Relaxed structures from a DFT study of Na on Al's site in AlN (P63mc)

They can include metastable forms and reference structures, such as a clean host or a free molecule. Learned potentials proposed many of the starting structures, and made any amorphous part.

A periodic cell (Al149N150Na, net moment 2 μB), relaxed in HSE06:
300
Lattice="15.5237 0 0 -7.7618 13.4439 0 0 0 14.9044" pbc="T T T"
Al 0.012 1.8 0.003
Al 3.104 1.795 0.001
Al 6.199 1.788 -0.001
Al 9.241 1.842 0.03
Al 12.484 1.855 0.039
Al -1.542 4.497 0.004
Al 1.554 4.48 0.001
Al 4.652 4.479 0
Al 7.747 4.493 0.002
Al 10.863 4.49 0.001
Al -3.105 7.173 -0.001
Al -0.006 7.158 0.004
Al 3.095 7.164 -0.001
Al 6.211 7.153 0.002
Al 9.314 7.171 -0.001
Al 4.663 9.772 0.03
Al -4.656 9.858 -0.001
Al 7.767 9.853 0.001
Al -3.119 12.549 0.004
Al -6.191 12.55 0.004
Al 6.296 12.574 0.039
N -0.003 1.791 1.9
N 3.102 1.794 1.898
N 6.209 1.792 1.898
N 9.313 1.796 1.907
N 12.425 1.8 1.912
N -1.552 4.482 1.9
N 1.552 4.48 1.898
N 4.655 4.481 1.897
N 7.76 4.483 1.899
N 10.866 4.481 1.899
N -3.106 7.169 1.897
N -0.002 7.164 1.901
N 3.104 7.171 1.898
N 6.209 7.169 1.899
N 9.312 7.17 1.897
N -4.659 9.859 1.897
N -1.554 9.858 1.895
N 1.55 9.855 1.901
N 4.659 9.857 1.907
N 7.761 9.859 1.899
N -6.209 12.548 1.9
N -3.111 12.55 1.901
N -0.006 12.549 1.901
N 6.219 12.55 1.912
N 3.124 12.56 2.131
Al 1.553 0.897 2.487
Al 4.656 0.896 2.485
Al 7.76 0.887 2.491
Al 10.868 0.895 2.529
Al 13.971 0.897 2.508
Al 0 3.587 2.487
Al 3.104 3.585 2.485
Al 6.207 3.584 2.484
Al 9.312 3.59 2.494
Al 12.419 3.595 2.498
Al -1.553 6.277 2.488
Al 1.551 6.274 2.485
Al 4.654 6.274 2.484
Al 7.762 6.274 2.487
Al 10.866 6.276 2.484
Al -3.104 8.964 2.481
Al 0 8.964 2.481
Al 3.095 8.967 2.491
Al 6.212 8.96 2.494
Al 9.316 8.962 2.484
Al 7.769 11.648 2.498
Al -4.656 11.65 2.488
Al -1.552 11.652 2.481
Al 1.562 11.658 2.492
Al 4.657 11.654 2.529
N 1.552 0.897 4.383
N 4.655 0.898 4.382
N 7.762 0.899 4.389
N 10.867 0.933 4.427
N 13.972 0.897 4.399
N 0 3.586 4.383
N 3.104 3.585 4.382
N 6.208 3.587 4.381
N 9.311 3.592 4.388
N 12.422 3.593 4.391
N -1.554 6.274 4.383
N 1.552 6.272 4.382
N 4.657 6.273 4.381
N 7.762 6.275 4.383
N 10.866 6.276 4.381
N -3.107 8.962 4.379
N -0.004 8.958 4.381
N 3.106 8.962 4.389
N 6.214 8.957 4.388
N 9.315 8.962 4.381
N 1.53 11.639 4.407
N 4.689 11.635 4.427
N -4.658 11.651 4.383
N -1.559 11.651 4.381
N 7.769 11.651 4.391
Al 3.105 12.548 4.921
Al 0.004 1.795 4.973
Al 3.105 1.794 4.969
Al 6.207 1.793 4.967
Al 9.309 1.801 4.985
Al 12.421 1.803 4.99
Al -1.549 4.486 4.972
Al 1.553 4.482 4.969
Al 4.656 4.481 4.968
Al 7.758 4.484 4.97
Al 10.865 4.486 4.972
Al -3.105 7.172 4.968
Al -0.001 7.17 4.966
Al 3.104 7.169 4.967
Al 6.209 7.166 4.97
Al 9.314 7.171 4.968
Al -4.656 9.858 4.968
Al -1.553 9.859 4.963
Al 1.546 9.857 4.972
Al 4.661 9.851 4.985
Al 7.764 9.857 4.972
Al -6.204 12.549 4.972
Al -3.106 12.548 4.966
Al -0.006 12.545 4.972
Al 6.219 12.545 4.99
N 0.005 1.796 6.867
N 3.104 1.794 6.866
N 6.204 1.796 6.863
N 9.309 1.799 6.88
N 12.424 1.799 6.884
N -1.55 4.484 6.868
N 1.553 4.481 6.866
N 4.656 4.481 6.865
N 7.758 4.484 6.866
N 10.866 4.485 6.867
N -3.106 7.171 6.865
N 0 7.168 6.863
N 3.104 7.165 6.863
N 6.209 7.167 6.866
N 9.314 7.171 6.866
N -4.657 9.859 6.865
N -1.555 9.858 6.861
N 1.55 9.854 6.869
N 4.659 9.852 6.88
N 7.764 9.857 6.867
N -6.206 12.549 6.868
N -3.107 12.549 6.863
N -0.006 12.55 6.869
N 3.106 12.549 6.851
N 6.217 12.55 6.884
Al 7.754 0.897 7.446
Al 10.865 0.891 7.442
Al -0.004 8.962 7.447
Al 3.101 8.956 7.446
Al -1.556 11.65 7.448
Al 1.555 11.653 7.436
Al 4.651 11.653 7.442
Al 1.555 0.897 7.453
Al 4.656 0.896 7.45
Al 13.978 0.901 7.451
Al 0.002 3.588 7.453
Al 3.104 3.586 7.452
Al 6.207 3.585 7.451
Al 9.312 3.592 7.451
Al 12.42 3.594 7.453
Al -1.552 6.277 7.451
Al 1.551 6.274 7.45
Al 4.656 6.272 7.451
Al 7.762 6.274 7.452
Al 10.867 6.277 7.453
Al -3.104 8.964 7.451
Al 6.214 8.958 7.451
Al 9.317 8.962 7.453
Al 7.769 11.649 7.453
Al -4.655 11.651 7.451
N 4.655 0.897 9.348
N 7.753 0.9 9.338
N 13.979 0.902 9.343
N 3.104 3.585 9.35
N 6.207 3.586 9.349
N 9.313 3.595 9.345
N 12.419 3.595 9.347
N -1.553 6.276 9.348
N 1.551 6.273 9.348
N 4.656 6.272 9.349
N 7.762 6.275 9.349
N -3.105 8.963 9.349
N -0.006 8.96 9.341
N 3.102 8.954 9.338
N 6.217 8.957 9.345
N -1.558 11.648 9.341
N 7.77 11.647 9.347
N -4.656 11.65 9.348
N 1.552 11.652 9.342
N 1.553 0.897 9.35
N 10.865 0.895 9.355
N 0.001 3.587 9.35
N 10.866 6.277 9.35
N 9.316 8.962 9.35
N 4.655 11.652 9.355
Al 0.005 1.796 9.935
Al 3.106 1.793 9.935
Al 6.205 1.793 9.934
Al 9.3 1.8 9.908
Al 12.427 1.801 9.909
Al -1.55 4.487 9.933
Al 1.553 4.483 9.935
Al 4.656 4.481 9.935
Al 7.758 4.484 9.933
Al 10.865 4.486 9.933
Al -3.104 7.173 9.935
Al -0.001 7.172 9.934
Al 3.102 7.167 9.934
Al 6.209 7.166 9.933
Al 9.314 7.171 9.935
Al 4.656 9.844 9.908
Al -4.655 9.859 9.935
Al -1.552 9.86 9.936
Al 1.55 9.853 9.92
Al 7.764 9.856 9.933
Al -6.204 12.548 9.933
Al -3.104 12.547 9.934
Al -0.007 12.549 9.92
Al 3.096 12.543 9.932
Al 6.22 12.552 9.909
N 0.002 1.794 11.836
N 3.103 1.794 11.833
N 6.204 1.795 11.832
N 9.295 1.805 11.802
N 12.434 1.804 11.804
N -1.55 4.485 11.83
N 1.552 4.481 11.833
N 4.655 4.481 11.834
N 7.756 4.484 11.83
N 10.865 4.482 11.833
N -3.106 7.171 11.833
N -0.001 7.167 11.829
N 3.104 7.165 11.832
N 6.208 7.165 11.83
N 9.313 7.17 11.834
N 1.553 9.841 11.802
N 4.657 9.837 11.802
N -4.658 9.859 11.833
N -1.551 9.86 11.833
N 7.761 9.858 11.833
N -6.206 12.549 11.83
N -3.109 12.549 11.829
N -0.016 12.559 11.802
N 6.227 12.556 11.804
N 3.104 12.548 11.865
Al 10.861 0.927 12.318
Al 4.681 11.632 12.319
Al 1.555 0.896 12.417
Al 4.655 0.894 12.418
Al 7.756 0.891 12.41
Al 13.973 0.898 12.404
Al 0.001 3.588 12.417
Al 3.103 3.585 12.418
Al 6.206 3.585 12.418
Al 9.307 3.59 12.41
Al 12.423 3.593 12.408
Al -1.552 6.277 12.418
Al 1.549 6.274 12.418
Al 4.654 6.272 12.418
Al 7.761 6.274 12.416
Al 10.867 6.276 12.419
Al -3.103 8.965 12.421
Al 0.002 8.961 12.423
Al 3.097 8.961 12.41
Al 6.21 8.955 12.41
Al 9.316 8.962 12.419
Al 1.509 11.627 12.427
Al -4.654 11.651 12.418
Al -1.553 11.655 12.423
Al 7.77 11.652 12.408
N 10.869 1.235 14.202
N 1.352 11.537 14.238
N 4.951 11.485 14.203
N 1.551 0.896 14.318
N 4.648 0.898 14.317
N 7.754 0.895 14.313
N 13.97 0.896 14.316
N -0.001 3.585 14.318
N 3.102 3.584 14.317
N 6.205 3.585 14.319
N 9.3 3.611 14.311
N 12.429 3.613 14.311
N -1.558 6.271 14.316
N 1.549 6.267 14.317
N 4.654 6.271 14.319
N 7.762 6.275 14.315
N 10.865 6.277 14.317
N -0.023 8.922 14.317
N 6.224 8.939 14.311
N -3.111 8.96 14.317
N 3.099 8.958 14.313
N 9.315 8.961 14.317
N -4.663 11.649 14.316
N 7.79 11.647 14.311
N -1.6 11.653 14.317
Na 3.14 12.569 14.837
Al -1.553 9.859 14.897
Al 1.519 9.856 14.899
Al -0.02 12.522 14.899

A periodic cell (Al149N150Na, charge -1, net moment 1 μB), relaxed in HSE06:
300
Lattice="15.5237 0 0 -7.7618 13.4439 0 0 0 14.9044" pbc="T T T"
Al 3.102 1.796 0.002
Al 6.208 1.803 0.001
Al -1.544 4.49 0.004
Al 1.554 4.478 0.002
Al 4.654 4.48 0.002
Al 7.752 4.495 0.006
Al -3.105 7.169 0
Al -0.003 7.155 0.004
Al 3.113 7.164 0.001
Al 6.216 7.155 0.006
Al 9.313 7.17 -0.001
Al 1.549 9.774 0.031
Al -4.659 9.859 0
Al -1.556 9.857 0.001
Al -6.198 12.552 0.004
Al -3.12 12.554 0.004
Al -0.075 12.588 0.031
N 0 1.793 1.899
N 3.105 1.794 1.9
N 6.208 1.793 1.901
N 9.306 1.803 1.905
N 12.42 1.798 1.902
N -1.547 4.487 1.903
N 1.553 4.482 1.9
N 4.654 4.48 1.901
N 7.755 4.486 1.905
N 10.866 4.484 1.897
N -3.103 7.172 1.899
N 0 7.169 1.901
N 3.104 7.17 1.901
N 6.21 7.163 1.905
N 9.314 7.17 1.899
N 4.662 9.847 1.905
N -4.655 9.86 1.899
N -1.552 9.86 1.9
N 1.549 9.853 1.909
N 7.764 9.858 1.897
N -3.106 12.549 1.901
N -0.007 12.549 1.909
N 6.215 12.546 1.902
N -6.203 12.55 1.903
N 3.089 12.539 2.189
Al 1.549 0.897 2.483
Al 4.657 0.898 2.486
Al 7.77 0.903 2.493
Al 10.864 0.892 2.502
Al 13.962 0.891 2.477
Al -0.001 3.583 2.483
Al 3.104 3.585 2.486
Al 6.209 3.586 2.487
Al 9.313 3.587 2.483
Al 12.419 3.582 2.479
Al -1.553 6.273 2.487
Al 1.554 6.273 2.486
Al 4.657 6.273 2.487
Al 7.762 6.275 2.489
Al 10.866 6.273 2.481
Al -3.106 8.962 2.485
Al -0.003 8.96 2.495
Al 3.114 8.967 2.493
Al 6.21 8.961 2.483
Al 9.312 8.964 2.481
Al -4.658 11.652 2.487
Al -1.557 11.651 2.495
Al 1.551 11.651 2.538
Al 4.652 11.652 2.502
Al 7.759 11.654 2.479
N 1.554 0.897 4.382
N 4.655 0.897 4.384
N 7.759 0.896 4.392
N 10.865 0.938 4.417
N 13.972 0.897 4.383
N 0.001 3.586 4.382
N 3.104 3.585 4.384
N 6.207 3.586 4.384
N 9.309 3.595 4.384
N 12.422 3.595 4.381
N -1.553 6.276 4.384
N 1.551 6.272 4.384
N 4.656 6.272 4.384
N 7.763 6.275 4.386
N 10.867 6.277 4.381
N -3.106 8.962 4.383
N -0.006 8.955 4.39
N 3.102 8.961 4.392
N 6.215 8.954 4.384
N 9.317 8.962 4.381
N 1.508 11.626 4.435
N 4.692 11.63 4.417
N -4.657 11.65 4.384
N -1.563 11.65 4.39
N 7.771 11.65 4.381
Al 3.105 12.548 4.885
Al -0.002 1.792 4.964
Al 3.103 1.793 4.969
Al 6.207 1.794 4.969
Al 9.313 1.803 4.976
Al 12.421 1.801 4.971
Al -1.552 4.482 4.966
Al 1.551 4.48 4.969
Al 4.656 4.481 4.97
Al 7.76 4.484 4.968
Al 10.867 4.482 4.964
Al -3.106 7.17 4.968
Al -0.002 7.165 4.971
Al 3.104 7.168 4.969
Al 6.211 7.168 4.968
Al 9.315 7.171 4.968
Al 1.546 9.849 4.988
Al -4.659 9.858 4.968
Al -1.555 9.858 4.972
Al 4.665 9.853 4.976
Al 7.763 9.859 4.964
Al -6.209 12.548 4.966
Al -3.11 12.549 4.971
Al -0.013 12.547 4.988
Al 6.217 12.546 4.971
N 3.103 12.547 6.832
N 0.004 1.795 6.861
N 3.104 1.793 6.866
N 6.203 1.796 6.865
N 9.306 1.799 6.872
N 12.425 1.799 6.868
N -1.551 4.483 6.864
N 1.552 4.481 6.866
N 4.655 4.481 6.867
N 7.759 4.483 6.866
N 10.866 4.485 6.862
N -3.106 7.17 6.867
N -0.001 7.166 6.868
N 3.104 7.163 6.865
N 6.209 7.167 6.866
N 9.314 7.171 6.866
N 1.549 9.849 6.882
N 4.659 9.849 6.872
N -4.658 9.859 6.867
N -1.556 9.857 6.868
N 7.764 9.857 6.862
N -6.208 12.549 6.864
N -3.109 12.549 6.868
N -0.011 12.551 6.882
N 6.218 12.55 6.868
Al 7.757 0.902 7.449
Al 10.867 0.889 7.429
Al 13.974 0.898 7.445
Al 12.418 3.587 7.449
Al 3.107 8.956 7.449
Al 1.561 11.657 7.435
Al 4.651 11.656 7.429
Al 7.763 11.65 7.449
Al 1.551 0.896 7.451
Al 4.655 0.898 7.453
Al -0.001 3.584 7.451
Al 3.103 3.585 7.453
Al 6.208 3.586 7.453
Al 9.314 3.589 7.45
Al -1.554 6.272 7.453
Al 1.552 6.272 7.453
Al 4.657 6.273 7.453
Al 7.761 6.274 7.452
Al 10.865 6.273 7.453
Al -3.108 8.961 7.455
Al -0.005 8.958 7.454
Al 6.212 8.961 7.45
Al 9.312 8.963 7.453
Al -1.559 11.65 7.454
Al -4.66 11.651 7.453
N 1.552 0.896 9.348
N 7.753 0.902 9.339
N 10.866 0.895 9.333
N 13.977 0.9 9.334
N 0 3.585 9.348
N 6.208 3.586 9.349
N 9.314 3.592 9.343
N 12.418 3.592 9.342
N -1.555 6.273 9.35
N 4.657 6.272 9.349
N 7.762 6.274 9.348
N -0.008 8.957 9.348
N 3.105 8.953 9.339
N 6.215 8.959 9.343
N -1.562 11.647 9.348
N 7.766 11.648 9.342
N -4.659 11.65 9.35
N 1.554 11.653 9.347
N 4.656 11.652 9.333
N 4.655 0.897 9.35
N 3.104 3.585 9.351
N 1.552 6.272 9.35
N 10.866 6.274 9.351
N -3.108 8.961 9.352
N 9.314 8.962 9.351
Al -0.003 1.791 9.937
Al 3.102 1.792 9.938
Al 6.208 1.795 9.937
Al 9.313 1.795 9.92
Al 12.422 1.793 9.921
Al -1.555 4.479 9.937
Al 1.55 4.48 9.938
Al 4.657 4.482 9.937
Al 7.763 4.482 9.937
Al 10.866 4.479 9.939
Al -3.107 7.168 9.938
Al -0.002 7.166 9.936
Al 3.106 7.168 9.937
Al 6.21 7.171 9.937
Al 9.313 7.17 9.939
Al 1.554 9.85 9.909
Al -4.66 9.859 9.938
Al -1.556 9.857 9.936
Al 4.658 9.858 9.92
Al 7.76 9.86 9.939
Al -6.213 12.547 9.937
Al -3.11 12.549 9.936
Al -0.007 12.554 9.909
Al 3.114 12.553 9.94
Al 6.211 12.55 9.921
N 0.003 1.795 11.833
N 3.104 1.793 11.835
N 6.204 1.795 11.834
N 9.296 1.802 11.8
N 12.434 1.801 11.801
N -1.55 4.483 11.831
N 1.552 4.481 11.835
N 4.655 4.481 11.834
N 7.758 4.484 11.83
N 10.866 4.48 11.836
N -3.105 7.17 11.836
N -0.001 7.166 11.832
N 3.104 7.165 11.834
N 6.21 7.166 11.83
N 9.314 7.17 11.835
N 1.551 9.84 11.802
N 4.655 9.839 11.8
N -4.657 9.859 11.836
N -1.553 9.859 11.835
N 7.76 9.86 11.836
N -6.207 12.549 11.831
N -3.109 12.55 11.832
N 3.108 12.55 11.85
N -0.017 12.557 11.802
N 6.224 12.558 11.801
Al 1.54 11.645 12.32
Al 1.549 0.896 12.422
Al 4.655 0.898 12.421
Al 7.767 0.902 12.41
Al 10.867 0.933 12.432
Al 13.964 0.893 12.417
Al -0.003 3.583 12.422
Al 3.104 3.585 12.42
Al 6.21 3.588 12.42
Al 9.312 3.581 12.427
Al 12.42 3.578 12.428
Al -1.554 6.27 12.421
Al 1.553 6.272 12.421
Al 4.659 6.274 12.42
Al 7.76 6.273 12.422
Al 10.865 6.271 12.424
Al -3.107 8.962 12.423
Al 0.001 8.958 12.411
Al 3.112 8.965 12.41
Al 6.204 8.963 12.427
Al 9.31 8.964 12.424
Al 4.689 11.634 12.432
Al -4.661 11.653 12.421
Al -1.556 11.655 12.411
Al 7.756 11.657 12.428
N 10.855 1.149 14.235
N 1.257 11.481 14.2
N 4.87 11.516 14.235
N 1.557 0.901 14.32
N 4.656 0.9 14.321
N 7.757 0.906 14.315
N 13.973 0.898 14.315
N 0.006 3.588 14.32
N 3.105 3.585 14.319
N 6.203 3.59 14.319
N 9.285 3.633 14.32
N 12.445 3.626 14.32
N -1.549 6.28 14.318
N 1.555 6.272 14.321
N 4.658 6.266 14.319
N 7.762 6.274 14.319
N 10.868 6.28 14.32
N -0.014 8.941 14.313
N 6.236 8.914 14.32
N -3.105 8.963 14.32
N 3.11 8.955 14.315
N 9.32 8.961 14.32
N -4.651 11.651 14.318
N -1.578 11.651 14.313
N 7.81 11.654 14.32
Al -0.008 1.788 14.902
Al 9.327 1.832 14.899
Al 12.405 1.811 14.893
Al 10.867 4.478 14.897
Al 4.697 9.851 14.899
Al 7.759 9.861 14.897
Na 3.083 12.536 14.887
Al 6.218 12.526 14.894

A periodic cell (Al149N150Na, charge -2), relaxed in HSE06:
300
Lattice="15.5237 0 0 -7.7618 13.4439 0 0 0 14.9044" pbc="T T T"
Al -0.007 1.789 -0.001
Al 3.104 1.796 0.002
Al 6.215 1.789 -0.001
Al -1.543 4.491 0.005
Al 1.555 4.48 0.002
Al 4.653 4.48 0.002
Al 7.75 4.491 0.005
Al -3.104 7.169 -0.001
Al -0.004 7.156 0.005
Al 3.104 7.177 -0.001
Al 6.212 7.156 0.005
Al 9.312 7.169 -0.001
Al -4.658 9.861 -0.001
Na 3.104 12.548 0.01
Al -6.197 12.552 0.005
Al -3.119 12.552 0.005
N 0.002 1.794 1.901
N 3.104 1.795 1.902
N 6.206 1.794 1.901
N 9.307 1.803 1.903
N 12.424 1.803 1.903
N -1.546 4.486 1.906
N 1.554 4.48 1.902
N 4.654 4.48 1.902
N 7.754 4.486 1.906
N 10.866 4.484 1.899
N -3.105 7.17 1.9
N -0.001 7.162 1.906
N 3.104 7.167 1.901
N 6.209 7.162 1.906
N 9.313 7.17 1.9
N 1.546 9.849 1.903
N 4.662 9.849 1.903
N -4.658 9.86 1.9
N -1.555 9.858 1.899
N 7.763 9.858 1.899
N -0.012 12.548 1.903
N 6.22 12.548 1.903
N -6.203 12.551 1.906
N -3.113 12.551 1.906
N 3.104 12.548 2.236
Al 1.55 0.897 2.484
Al 4.658 0.897 2.484
Al 7.77 0.891 2.477
Al 10.866 0.898 2.506
Al 13.962 0.891 2.477
Al -0.001 3.583 2.484
Al 3.104 3.585 2.486
Al 6.209 3.583 2.484
Al 9.312 3.583 2.48
Al 12.42 3.583 2.48
Al -1.553 6.274 2.488
Al 1.553 6.275 2.484
Al 4.655 6.275 2.484
Al 7.761 6.274 2.488
Al 10.866 6.272 2.48
Al -3.104 8.964 2.48
Al 0.002 8.962 2.48
Al 3.104 8.973 2.477
Al 6.206 8.962 2.48
Al 9.312 8.964 2.48
Al -4.658 11.652 2.488
Al -1.552 11.654 2.48
Al 1.55 11.65 2.506
Al 4.658 11.65 2.506
Al 7.76 11.654 2.48
N 1.554 0.898 4.384
N 4.654 0.898 4.384
N 7.758 0.898 4.385
N 13.973 0.898 4.385
N 10.866 0.951 4.42
N 0.002 3.587 4.384
N 3.104 3.585 4.385
N 6.206 3.587 4.384
N 9.308 3.597 4.383
N 12.423 3.597 4.383
N -1.555 6.275 4.386
N 1.551 6.271 4.384
N 4.656 6.271 4.384
N 7.763 6.275 4.386
N 10.866 6.277 4.381
N -3.108 8.961 4.381
N -0.009 8.952 4.383
N 3.104 8.96 4.385
N 6.217 8.952 4.383
N 9.316 8.961 4.381
N -4.658 11.65 4.386
N -1.566 11.65 4.383
N 1.504 11.624 4.42
N 4.704 11.624 4.42
N 7.774 11.65 4.383
Al 3.104 12.548 4.846
Al -0.002 1.792 4.965
Al 3.104 1.793 4.969
Al 6.21 1.792 4.965
Al 9.31 1.803 4.973
Al 12.422 1.803 4.973
Al -1.552 4.484 4.967
Al 1.552 4.481 4.969
Al 4.656 4.481 4.969
Al 7.76 4.484 4.967
Al 10.866 4.482 4.964
Al -3.107 7.171 4.968
Al -0.002 7.168 4.967
Al 3.104 7.171 4.965
Al 6.21 7.168 4.967
Al 9.314 7.171 4.968
Al -4.658 9.858 4.968
Al -1.554 9.859 4.964
Al 1.544 9.851 4.973
Al 4.664 9.851 4.973
Al 7.762 9.859 4.964
Al -6.208 12.548 4.967
Al -3.108 12.548 4.967
Al -0.011 12.546 4.973
Al 6.219 12.546 4.973
N 3.104 12.548 6.811
N 0.005 1.796 6.862
N 3.104 1.794 6.867
N 6.203 1.796 6.862
N 9.305 1.8 6.869
N 12.427 1.8 6.869
N -1.551 4.484 6.865
N 1.553 4.481 6.867
N 4.655 4.481 6.867
N 7.759 4.484 6.865
N 10.866 4.485 6.862
N -3.106 7.171 6.867
N -0.001 7.167 6.865
N 3.104 7.163 6.862
N 6.209 7.167 6.865
N 9.314 7.171 6.867
N 1.549 9.848 6.869
N 4.659 9.848 6.869
N -4.658 9.858 6.867
N -1.556 9.857 6.862
N 7.764 9.857 6.862
N -6.207 12.549 6.865
N -3.109 12.549 6.865
N -0.012 12.551 6.869
N 6.22 12.551 6.869
Al 7.758 0.898 7.447
Al 10.866 0.883 7.422
Al 13.974 0.898 7.447
Al 3.104 8.959 7.447
Al 1.563 11.658 7.422
Al 4.645 11.658 7.422
Al 1.551 0.896 7.453
Al 4.657 0.896 7.453
Al -0.001 3.585 7.453
Al 3.104 3.585 7.455
Al 6.209 3.585 7.453
Al 9.314 3.587 7.451
Al 12.418 3.587 7.451
Al -1.553 6.274 7.454
Al 1.552 6.274 7.453
Al 4.656 6.274 7.453
Al 7.761 6.274 7.454
Al 10.866 6.273 7.455
Al -3.105 8.963 7.455
Al -0.002 8.962 7.451
Al 6.21 8.962 7.451
Al 9.313 8.963 7.455
Al -4.658 11.652 7.454
Al -1.554 11.65 7.451
Al 7.762 11.65 7.451
N 1.553 0.897 9.349
N 4.655 0.897 9.349
N 7.754 0.9 9.334
N 10.866 0.893 9.326
N 13.977 0.9 9.334
N 0 3.586 9.349
N 6.208 3.586 9.349
N 9.314 3.592 9.343
N 12.418 3.592 9.343
N -1.554 6.274 9.35
N 1.551 6.273 9.349
N 4.656 6.273 9.349
N 7.762 6.274 9.35
N -0.007 8.96 9.343
N 3.104 8.955 9.334
N 6.215 8.96 9.343
N -1.559 11.648 9.343
N 7.766 11.648 9.343
N -4.658 11.651 9.35
N 1.555 11.653 9.326
N 4.653 11.653 9.326
N 3.104 3.585 9.351
N 10.866 6.275 9.352
N -3.106 8.962 9.352
N 9.314 8.962 9.352
Al -0.004 1.791 9.939
Al 3.104 1.791 9.939
Al 6.212 1.791 9.939
Al 9.314 1.789 9.921
Al 12.418 1.789 9.921
Al -1.555 4.48 9.939
Al 1.55 4.482 9.939
Al 4.658 4.482 9.939
Al 7.763 4.48 9.939
Al 10.866 4.478 9.942
Al -3.105 7.17 9.941
Al -0.001 7.173 9.939
Al 3.104 7.174 9.939
Al 6.208 7.173 9.939
Al 9.313 7.17 9.941
Al -4.658 9.86 9.941
Al -1.55 9.861 9.942
Al 1.554 9.861 9.921
Al 4.654 9.861 9.921
Al 7.758 9.861 9.942
Al -6.213 12.547 9.939
Al -3.103 12.547 9.939
Al 0.002 12.549 9.921
Al 3.104 12.548 9.949
Al 6.206 12.549 9.921
N 0.004 1.795 11.834
N 3.104 1.793 11.835
N 6.204 1.795 11.834
N 9.297 1.801 11.799
N 12.435 1.801 11.799
N -1.551 4.483 11.832
N 1.552 4.481 11.835
N 4.656 4.481 11.835
N 7.759 4.483 11.832
N 10.866 4.48 11.837
N -3.106 7.17 11.837
N -0.001 7.167 11.832
N 3.104 7.165 11.834
N 6.209 7.167 11.832
N 9.313 7.17 11.837
N 1.553 9.84 11.799
N 4.655 9.84 11.799
N -4.658 9.859 11.837
N -1.552 9.86 11.837
N 7.76 9.86 11.837
N -6.207 12.549 11.832
N -3.109 12.549 11.832
N 3.104 12.548 11.842
N -0.016 12.558 11.799
N 6.224 12.558 11.799
Al 1.55 0.895 12.423
Al 4.658 0.895 12.423
Al 7.769 0.892 12.417
Al 10.866 0.919 12.437
Al 13.962 0.892 12.417
Al -0.003 3.584 12.423
Al 3.104 3.585 12.422
Al 6.211 3.584 12.423
Al 9.312 3.574 12.43
Al 12.419 3.574 12.43
Al -1.551 6.273 12.425
Al 1.552 6.276 12.423
Al 4.656 6.276 12.423
Al 7.759 6.273 12.425
Al 10.866 6.27 12.427
Al -3.102 8.965 12.427
Al 0.009 8.967 12.43
Al 3.104 8.972 12.417
Al 6.199 8.967 12.43
Al 9.31 8.965 12.427
Al 1.532 11.64 12.437
Al 4.676 11.64 12.437
Al -4.658 11.654 12.425
Al -1.545 11.658 12.43
Al 7.752 11.658 12.43
N 10.866 1.167 14.233
N 1.318 11.516 14.233
N 4.89 11.516 14.233
N 1.557 0.902 14.322
N 4.651 0.902 14.322
N 7.754 0.9 14.316
N 13.978 0.9 14.316
N 0.007 3.587 14.322
N 3.104 3.585 14.32
N 6.201 3.587 14.322
N 9.283 3.631 14.322
N 12.449 3.631 14.322
N -1.552 6.273 14.321
N 1.554 6.266 14.322
N 4.654 6.266 14.322
N 7.76 6.273 14.321
N 10.866 6.278 14.322
N -0.025 8.913 14.322
N 6.233 8.913 14.322
N -3.109 8.96 14.322
N 3.104 8.955 14.316
N 9.317 8.96 14.322
N -4.658 11.653 14.321
N -1.608 11.655 14.322
N 7.816 11.655 14.322
Al 9.324 1.816 14.893
Al 12.407 1.816 14.893
Al 10.866 4.474 14.897
Al -1.547 9.863 14.896
Al 1.526 9.857 14.893
Al 4.682 9.857 14.893
Al 7.755 9.863 14.897
Al -0.016 12.526 14.893
Al 6.224 12.526 14.893
